Relaxed structures from a DFT study of Al on Si's site at the coherent twin boundary on (111) in SiC (F-43m)

They can include metastable forms and reference structures, such as a clean host or a free molecule. Learned potentials proposed many of the starting structures, and made any amorphous part.

A guest at one site (AlC168Si167, charge -1), relaxed in r2SCAN:
336
Lattice="9.2414 -5.3355 0 0 10.671 0 0 0 35.2273" pbc="T T T"
C 4.621 -2.668 1.877
C 7.702 -2.668 1.877
C 0.001 0 1.877
C 3.081 0 1.877
C 6.161 0 1.877
C 1.541 2.667 1.877
C 4.621 2.667 1.877
C 7.702 2.667 1.877
C 0.001 5.335 1.877
C 3.081 5.335 1.877
C 6.161 5.335 1.877
C 1.541 8.003 1.877
Si 6.162 -3.557 2.508
Si 1.541 -0.89 2.508
Si 4.621 -0.89 2.508
Si 7.702 -0.89 2.508
Si 0.001 1.778 2.508
Si 3.081 1.778 2.508
Si 6.161 1.778 2.508
Si 1.541 4.446 2.508
Si 4.621 4.446 2.508
Si 7.702 4.446 2.508
Si 0.001 7.114 2.508
Si 3.081 7.114 2.508
C 6.162 -3.557 4.391
C 1.541 -0.89 4.391
C 4.621 -0.89 4.39
C 7.702 -0.889 4.39
C 0.001 1.778 4.391
C 3.081 1.778 4.391
C 6.161 1.778 4.39
C 1.541 4.446 4.39
C 4.621 4.446 4.39
C 7.702 4.446 4.391
C 0.001 7.114 4.391
C 3.081 7.114 4.39
Si 7.702 -4.447 5.024
Si 3.081 -1.779 5.024
Si 6.162 -1.779 5.023
Si 1.541 0.889 5.024
Si 4.621 0.889 5.023
Si 7.701 0.889 5.023
Si 0.001 3.557 5.024
Si 3.081 3.557 5.023
Si 6.161 3.557 5.024
Si 1.541 6.225 5.023
Si 4.621 6.224 5.023
Si 0.001 8.892 5.024
C 7.702 -4.447 6.904
C 3.081 -1.779 6.904
C 6.162 -1.779 6.903
C 1.54 0.889 6.904
C 4.621 0.888 6.903
C 7.701 0.889 6.903
C 0 3.557 6.904
C 3.08 3.557 6.903
C 6.161 3.556 6.904
C 1.541 6.225 6.903
C 4.621 6.224 6.903
C 0 8.892 6.904
Si 4.623 -2.669 7.542
Si 7.702 -2.668 7.544
Si 0 0 7.545
Si 3.081 0 7.543
Si 6.161 0 7.543
Si 1.541 2.667 7.544
Si 4.62 2.667 7.542
Si 7.702 2.668 7.543
Si 0 5.337 7.542
Si 3.081 5.335 7.543
Si 6.162 5.335 7.544
Si 1.541 8.003 7.543
C 4.625 -2.67 9.425
C 7.703 -2.668 9.428
C 0 0 9.43
C 3.08 -0.001 9.428
C 6.161 0 9.43
C 1.54 2.667 9.428
C 4.618 2.665 9.425
C 7.701 2.668 9.428
C 0 5.339 9.425
C 3.081 5.335 9.43
C 6.162 5.334 9.428
C 1.541 8.004 9.428
Si 7.703 -4.447 10.068
Si 3.085 -1.781 10.059
Si 6.163 -1.78 10.063
Si 1.54 0.888 10.068
Si 4.619 0.888 10.063
Si 7.702 0.891 10.063
Si 0 3.562 10.059
Si 3.079 3.556 10.063
Si 6.157 3.554 10.059
Si 1.541 6.227 10.063
Si 4.623 6.223 10.063
Si 0 8.893 10.068
C 7.703 -4.447 11.944
C 3.09 -1.784 11.929
C 6.165 -1.779 11.943
C 1.539 0.888 11.944
C 4.619 0.887 11.943
C 7.701 0.892 11.943
C 0 3.567 11.929
C 3.078 3.556 11.943
C 6.152 3.552 11.929
C 1.542 6.228 11.943
C 4.624 6.222 11.943
C 0 8.894 11.944
Si 6.166 -3.56 12.579
Si 1.552 -0.896 12.586
Si 4.623 -0.893 12.577
Si 7.704 -0.886 12.577
Si 0 1.791 12.586
Si 3.076 1.776 12.579
Si 6.157 1.779 12.577
Si 1.538 4.45 12.577
Si 4.619 4.442 12.577
Si 7.69 4.44 12.586
Si 0 7.12 12.579
Si 3.085 7.114 12.577
C 1.612 -0.93 14.431
C 0 1.861 14.431
C 7.63 4.405 14.431
C 6.165 -3.559 14.461
C 4.636 -0.893 14.462
C 7.697 -0.875 14.462
C 3.077 1.776 14.461
C 6.151 1.768 14.462
C 4.607 4.443 14.462
C 1.545 4.461 14.462
C 0.001 7.119 14.461
C 3.091 7.103 14.462
Si 4.627 -2.671 15.085
Si 7.715 -2.661 15.078
Al 0 0 15.089
Si 3.08 -0.015 15.078
Si 6.161 0 15.086
Si 1.527 2.674 15.078
Si 4.615 2.664 15.085
Si 7.69 2.676 15.078
Si 0.001 5.343 15.085
Si 3.081 5.335 15.085
Si 6.162 5.321 15.078
Si 1.553 8.011 15.078
C 4.622 -2.668 16.978
C 7.702 -2.669 16.978
C 3.08 0 16.978
C 6.162 0 16.979
C 1.54 2.667 16.978
C 4.621 2.667 16.978
C 7.702 2.669 16.978
C 0.001 5.336 16.978
C 3.081 5.335 16.979
C 6.162 5.336 16.978
C 1.54 8.004 16.978
C 0.001 0 17.069
Si 7.713 -4.453 17.61
Si 3.079 -1.777 17.598
Si 6.164 -1.781 17.599
Si 1.529 0.883 17.61
Si 4.618 0.888 17.599
Si 7.702 0.893 17.599
Si 0.001 3.554 17.598
Si 3.078 3.555 17.599
Si 6.164 3.558 17.598
Si 1.54 6.228 17.599
Si 4.625 6.223 17.599
Si 0.001 8.906 17.61
C 7.693 -4.441 19.51
C 3.081 -1.778 19.495
C 6.16 -1.778 19.496
C 1.55 0.894 19.51
C 4.622 0.89 19.496
C 7.702 0.888 19.496
C 0.001 3.556 19.495
C 3.082 3.557 19.496
C 6.162 3.557 19.495
C 1.54 6.224 19.496
C 4.621 6.226 19.496
C 0.001 8.882 19.51
Si 6.159 -3.556 20.122
Si 1.539 -0.888 20.119
Si 4.62 -0.889 20.115
Si 7.702 -0.89 20.115
Si 0.001 1.777 20.119
Si 3.083 1.78 20.122
Si 6.163 1.779 20.115
Si 1.541 4.445 20.115
Si 4.622 4.447 20.115
Si 7.703 4.447 20.119
Si 0.001 7.112 20.122
Si 3.08 7.114 20.115
C 6.158 -3.555 22.017
C 1.542 -0.89 22.015
C 4.621 -0.889 22.012
C 7.702 -0.89 22.012
C 0.001 1.779 22.015
C 3.085 1.78 22.017
C 6.162 1.779 22.012
C 1.541 4.445 22.012
C 4.622 4.447 22.012
C 7.701 4.446 22.015
C 0.001 7.11 22.017
C 3.08 7.114 22.012
Si 4.62 -2.667 22.635
Si 7.701 -2.668 22.634
Si 0.001 0 22.634
Si 3.081 0.001 22.634
Si 6.162 0 22.632
Si 1.542 2.667 22.634
Si 4.623 2.669 22.635
Si 7.703 2.667 22.634
Si 0.001 5.333 22.635
Si 3.081 5.335 22.632
Si 6.161 5.336 22.634
Si 1.54 8.003 22.634
C 4.62 -2.667 24.528
C 7.702 -2.668 24.527
C 0.001 0 24.528
C 3.082 0 24.527
C 6.162 0 24.526
C 1.541 2.668 24.527
C 4.623 2.668 24.528
C 7.702 2.667 24.527
C 0.001 5.334 24.528
C 3.081 5.335 24.526
C 6.161 5.336 24.527
C 1.541 8.003 24.527
Si 7.702 -4.446 25.154
Si 3.081 -1.778 25.155
Si 6.161 -1.779 25.154
Si 1.541 0.889 25.154
Si 4.622 0.889 25.154
Si 7.702 0.889 25.154
Si 0.001 3.556 25.155
Si 3.082 3.557 25.154
Si 6.162 3.557 25.155
Si 1.541 6.224 25.154
Si 4.621 6.225 25.154
Si 0.001 8.892 25.154
C 7.702 -4.447 27.051
C 3.081 -1.779 27.051
C 6.162 -1.779 27.051
C 1.541 0.889 27.051
C 4.622 0.889 27.051
C 7.702 0.889 27.051
C 0.001 3.556 27.051
C 3.081 3.557 27.051
C 6.162 3.557 27.051
C 1.541 6.224 27.051
C 4.621 6.225 27.051
C 0.001 8.892 27.051
Si 4.621 -2.668 27.673
Si 7.702 -2.668 27.673
Si 0.001 0 27.673
Si 3.081 0 27.673
Si 6.162 0 27.673
Si 1.541 2.667 27.673
Si 4.622 2.668 27.673
Si 7.702 2.667 27.673
Si 0.001 5.335 27.673
Si 3.081 5.335 27.673
Si 6.162 5.335 27.673
Si 1.541 8.003 27.673
C 4.621 -2.668 29.562
C 7.702 -2.668 29.562
C 0.001 0 29.562
C 3.081 0 29.562
C 6.162 0 29.562
C 1.541 2.667 29.562
C 4.621 2.667 29.562
C 7.702 2.667 29.562
C 0.001 5.335 29.562
C 3.081 5.335 29.562
C 6.162 5.335 29.562
C 1.541 8.003 29.562
Si 6.162 -3.557 30.189
Si 1.541 -0.89 30.189
Si 4.621 -0.89 30.189
Si 7.702 -0.89 30.189
Si 0.001 1.778 30.189
Si 3.081 1.778 30.189
Si 6.162 1.778 30.189
Si 1.541 4.446 30.189
Si 4.621 4.446 30.189
Si 7.702 4.446 30.189
Si 0.001 7.114 30.189
Si 3.081 7.114 30.189
C 6.162 -3.557 32.076
C 1.541 -0.89 32.076
C 4.621 -0.89 32.076
C 7.702 -0.89 32.076
C 0.001 1.778 32.076
C 3.081 1.778 32.076
C 6.162 1.778 32.076
C 1.541 4.446 32.076
C 4.621 4.446 32.076
C 7.702 4.446 32.076
C 0.001 7.114 32.076
C 3.081 7.114 32.076
Si 7.702 -4.447 32.704
Si 3.081 -1.779 32.704
Si 6.162 -1.779 32.704
Si 1.541 0.889 32.704
Si 4.621 0.889 32.704
Si 7.702 0.889 32.704
Si 0.001 3.557 32.704
Si 3.081 3.557 32.704
Si 6.162 3.557 32.704
Si 1.541 6.224 32.704
Si 4.621 6.224 32.704
Si 0.001 8.892 32.704
C 7.702 -4.447 34.59
C 3.081 -1.779 34.59
C 6.162 -1.779 34.59
C 1.541 0.889 34.59
C 4.621 0.889 34.59
C 7.702 0.889 34.59
C 0.001 3.557 34.59
C 3.081 3.557 34.59
C 6.162 3.557 34.59
C 1.541 6.224 34.59
C 4.621 6.224 34.59
C 0.001 8.892 34.59
Si 4.621 -2.668 35.22
Si 7.702 -2.668 35.22
Si 0.001 0 35.22
Si 3.081 0 35.22
Si 6.162 0 35.22
Si 1.541 2.667 35.22
Si 4.621 2.667 35.22
Si 7.702 2.667 35.22
Si 0.001 5.335 35.22
Si 3.081 5.335 35.22
Si 6.162 5.335 35.22
Si 1.541 8.003 35.22

A guest at one site (AlC168Si167, charge -1), relaxed in r2SCAN:
336
Lattice="9.2414 -5.3355 0 0 10.671 0 0 0 35.2273" pbc="T T T"
C 4.619 -2.667 1.879
C 7.701 -2.668 1.879
C 3.079 0 1.879
C 6.16 0.001 1.881
C 1.539 2.668 1.879
C 4.621 2.669 1.879
C 7.701 2.669 1.879
C -0.001 5.335 1.879
C 3.08 5.336 1.881
C 6.161 5.336 1.879
C 1.539 8.005 1.879
C -0.001 0.001 1.969
Si 6.163 -3.558 2.499
Si 1.528 -0.882 2.511
Si 4.617 -0.887 2.5
Si 7.701 -0.893 2.5
Si -0.001 1.766 2.511
Si 3.077 1.778 2.499
Si 6.163 1.781 2.5
Si 1.539 4.443 2.5
Si 4.623 4.448 2.5
Si 7.712 4.453 2.512
Si -0.001 7.117 2.499
Si 3.077 7.117 2.5
C 6.161 -3.557 4.397
C 1.549 -0.894 4.412
C 4.621 -0.89 4.397
C 7.701 -0.887 4.397
C -0.001 1.789 4.412
C 3.079 1.779 4.397
C 6.159 1.779 4.397
C 1.539 4.448 4.397
C 4.619 4.446 4.397
C 7.692 4.442 4.412
C -0.001 7.115 4.397
C 3.081 7.114 4.397
Si 7.702 -4.447 5.02
Si 3.082 -1.779 5.023
Si 6.161 -1.778 5.016
Si 1.538 0.889 5.02
Si 4.619 0.889 5.016
Si 7.7 0.891 5.016
Si -0.001 3.56 5.023
Si 3.079 3.557 5.016
Si 6.158 3.556 5.023
Si 1.54 6.226 5.016
Si 4.621 6.225 5.016
Si -0.001 8.895 5.02
C 7.7 -4.445 6.916
C 3.083 -1.78 6.917
C 6.161 -1.778 6.912
C 1.54 0.89 6.916
C 4.62 0.889 6.912
C 7.7 0.891 6.912
C 0 3.562 6.917
C 3.079 3.557 6.912
C 6.157 3.556 6.917
C 1.54 6.226 6.912
C 4.621 6.225 6.912
C 0 8.892 6.915
Si 4.622 -2.668 7.54
Si 7.701 -2.666 7.539
Si 0 0.001 7.539
Si 3.08 0 7.539
Si 6.161 0.001 7.538
Si 1.539 2.669 7.539
Si 4.619 2.667 7.54
Si 7.7 2.669 7.539
Si 0 5.338 7.54
Si 3.08 5.336 7.538
Si 6.16 5.335 7.539
Si 1.541 8.004 7.539
C 4.622 -2.668 9.438
C 7.701 -2.667 9.438
C 0 0.001 9.438
C 3.081 0 9.438
C 6.161 0.001 9.437
C 1.54 2.669 9.438
C 4.619 2.668 9.438
C 7.701 2.668 9.438
C 0 5.338 9.438
C 3.08 5.336 9.437
C 6.161 5.336 9.438
C 1.54 8.004 9.438
Si 7.701 -4.446 10.058
Si 3.081 -1.778 10.058
Si 6.161 -1.778 10.058
Si 1.54 0.89 10.058
Si 4.62 0.889 10.058
Si 7.701 0.89 10.058
Si 0 3.558 10.058
Si 3.08 3.558 10.058
Si 6.16 3.557 10.058
Si 1.54 6.226 10.058
Si 4.621 6.225 10.058
Si 0 8.893 10.058
C 7.701 -4.446 11.949
C 3.081 -1.778 11.949
C 6.161 -1.778 11.949
C 1.54 0.89 11.949
C 4.621 0.89 11.949
C 7.701 0.89 11.949
C 0 3.558 11.949
C 3.081 3.558 11.949
C 6.161 3.557 11.949
C 1.541 6.225 11.949
C 4.621 6.225 11.949
C 0 8.893 11.949
Si 6.161 -3.556 12.574
Si 1.54 -0.889 12.574
Si 4.621 -0.889 12.574
Si 7.701 -0.889 12.574
Si 0 1.779 12.574
Si 3.081 1.779 12.574
Si 6.161 1.779 12.574
Si 1.54 4.447 12.574
Si 4.621 4.447 12.574
Si 7.701 4.447 12.574
Si 0 7.115 12.574
Si 3.081 7.115 12.574
C 6.161 -3.557 14.464
C 1.541 -0.889 14.464
C 4.621 -0.889 14.464
C 7.702 -0.889 14.464
C 0 1.779 14.464
C 3.081 1.779 14.464
C 6.161 1.779 14.464
C 1.541 4.447 14.464
C 4.621 4.447 14.464
C 7.702 4.447 14.464
C 0 7.114 14.464
C 3.081 7.114 14.464
Si 4.621 -2.667 15.09
Si 7.702 -2.667 15.09
Si 0 0 15.089
Si 3.081 0 15.09
Si 6.161 0 15.09
Si 1.541 2.668 15.09
Si 4.621 2.668 15.09
Si 7.702 2.668 15.09
Si 0 5.336 15.09
Si 3.081 5.336 15.09
Si 6.161 5.336 15.09
Si 1.541 8.004 15.09
C 4.621 -2.667 16.978
C 7.702 -2.667 16.978
C 0.001 0 16.978
C 3.081 0 16.978
C 6.161 0 16.978
C 1.541 2.668 16.978
C 4.621 2.668 16.978
C 7.702 2.668 16.978
C 0.001 5.336 16.978
C 3.081 5.336 16.978
C 6.161 5.336 16.978
C 1.541 8.004 16.978
Si 7.702 -4.446 17.605
Si 3.081 -1.778 17.605
Si 6.161 -1.778 17.605
Si 1.541 0.89 17.605
Si 4.621 0.89 17.605
Si 7.702 0.89 17.605
Si 0.001 3.557 17.605
Si 3.081 3.557 17.605
Si 6.161 3.557 17.605
Si 1.541 6.225 17.605
Si 4.621 6.225 17.605
Si 0.001 8.893 17.605
C 7.702 -4.446 19.491
C 3.081 -1.778 19.492
C 6.161 -1.778 19.491
C 1.541 0.889 19.491
C 4.621 0.889 19.491
C 7.702 0.889 19.491
C 0 3.557 19.492
C 3.081 3.557 19.491
C 6.161 3.557 19.492
C 1.541 6.225 19.491
C 4.621 6.225 19.491
C 0 8.893 19.491
Si 6.161 -3.557 20.121
Si 1.541 -0.889 20.121
Si 4.621 -0.889 20.121
Si 7.702 -0.889 20.121
Si 0 1.779 20.121
Si 3.081 1.779 20.121
Si 6.161 1.779 20.121
Si 1.541 4.446 20.121
Si 4.621 4.446 20.121
Si 7.702 4.446 20.121
Si 0 7.114 20.121
Si 3.081 7.114 20.121
C 6.161 -3.557 22.005
C 1.54 -0.889 22.005
C 4.621 -0.889 22.005
C 7.701 -0.889 22.005
C 0 1.779 22.005
C 3.081 1.779 22.005
C 6.161 1.779 22.005
C 1.541 4.446 22.005
C 4.621 4.446 22.005
C 7.701 4.446 22.005
C 0 7.114 22.005
C 3.081 7.114 22.005
Si 4.621 -2.668 22.636
Si 7.701 -2.668 22.636
Si 0 0 22.636
Si 3.081 0 22.636
Si 6.161 0 22.636
Si 1.541 2.668 22.636
Si 4.621 2.668 22.636
Si 7.701 2.668 22.636
Si 0 5.336 22.636
Si 3.081 5.336 22.636
Si 6.161 5.336 22.636
Si 1.54 8.003 22.636
C 4.621 -2.668 24.518
C 7.701 -2.668 24.518
C 0 0 24.518
C 3.08 0 24.518
C 6.161 0 24.518
C 1.54 2.668 24.518
C 4.621 2.668 24.518
C 7.701 2.668 24.518
C 0 5.336 24.518
C 3.08 5.336 24.518
C 6.161 5.336 24.518
C 1.54 8.003 24.518
Si 7.701 -4.446 25.156
Si 3.08 -1.778 25.155
Si 6.161 -1.778 25.156
Si 1.54 0.889 25.156
Si 4.621 0.889 25.156
Si 7.701 0.889 25.156
Si 0 3.557 25.155
Si 3.08 3.557 25.156
Si 6.161 3.557 25.155
Si 1.54 6.225 25.156
Si 4.621 6.225 25.156
Si 0 8.893 25.156
C 7.701 -4.446 27.043
C 3.079 -1.778 27.041
C 6.16 -1.778 27.043
C 1.54 0.889 27.043
C 4.621 0.89 27.043
C 7.701 0.889 27.043
C 0 3.556 27.041
C 3.08 3.557 27.043
C 6.162 3.558 27.041
C 1.54 6.225 27.043
C 4.62 6.225 27.043
C 0 8.893 27.043
Si 4.619 -2.666 27.674
Si 7.701 -2.668 27.676
Si 0 0 27.678
Si 3.08 0 27.676
Si 6.161 0 27.677
Si 1.54 2.668 27.676
Si 4.622 2.669 27.674
Si 7.701 2.668 27.676
Si 0 5.334 27.674
Si 3.08 5.336 27.677
Si 6.161 5.336 27.676
Si 1.54 8.004 27.676
C 4.617 -2.665 29.552
C 7.7 -2.668 29.555
C -0.001 0 29.556
C 3.079 0.001 29.555
C 6.16 0 29.557
C 1.54 2.667 29.555
C 4.624 2.67 29.552
C 7.701 2.668 29.555
C -0.001 5.332 29.552
C 3.08 5.336 29.557
C 6.161 5.336 29.555
C 1.539 8.004 29.555
Si 6.156 -3.554 30.187
Si 1.539 -0.888 30.196
Si 4.618 -0.888 30.191
Si 7.701 -0.891 30.192
Si -0.001 1.778 30.196
Si 3.084 1.781 30.187
Si 6.162 1.78 30.191
Si 1.54 4.444 30.191
Si 4.622 4.448 30.191
Si 7.702 4.447 30.196
Si -0.001 7.109 30.187
Si 3.078 7.115 30.191
C 6.151 -3.551 32.058
C 1.538 -0.888 32.073
C 4.618 -0.886 32.072
C 7.7 -0.892 32.072
C -0.001 1.777 32.073
C 3.089 1.784 32.058
C 6.164 1.78 32.072
C 1.541 4.443 32.072
C 4.622 4.449 32.072
C 7.702 4.447 32.073
C -0.001 7.104 32.058
C 3.076 7.115 32.072
Si 7.689 -4.439 32.714
Si 3.075 -1.775 32.707
Si 6.156 -1.779 32.705
Si 1.551 0.896 32.714
Si 4.622 0.894 32.705
Si 7.703 0.886 32.705
Si -0.001 3.552 32.707
Si 3.084 3.557 32.705
Si 6.165 3.56 32.707
Si 1.537 6.222 32.705
Si 4.618 6.229 32.705
Si -0.001 8.88 32.714
C 7.629 -4.405 34.56
C 3.076 -1.776 34.59
C 6.15 -1.767 34.59
C 1.611 0.931 34.56
C 4.635 0.893 34.59
C 7.696 0.875 34.59
C -0.001 3.553 34.59
C 3.09 3.568 34.59
C 6.164 3.56 34.59
C 1.544 6.211 34.59
C 4.605 6.229 34.59
C -0.001 8.811 34.56
Si 4.614 -2.664 35.213
Si 7.688 -2.676 35.206
Al -0.001 0 35.217
Si 3.079 0.015 35.206
Si 6.16 0 35.214
Si 1.552 2.66 35.206
Si 4.626 2.672 35.213
Si 7.714 2.662 35.206
Si -0.001 5.329 35.213
Si 3.08 5.336 35.214
Si 6.161 5.351 35.206
Si 1.526 7.997 35.206
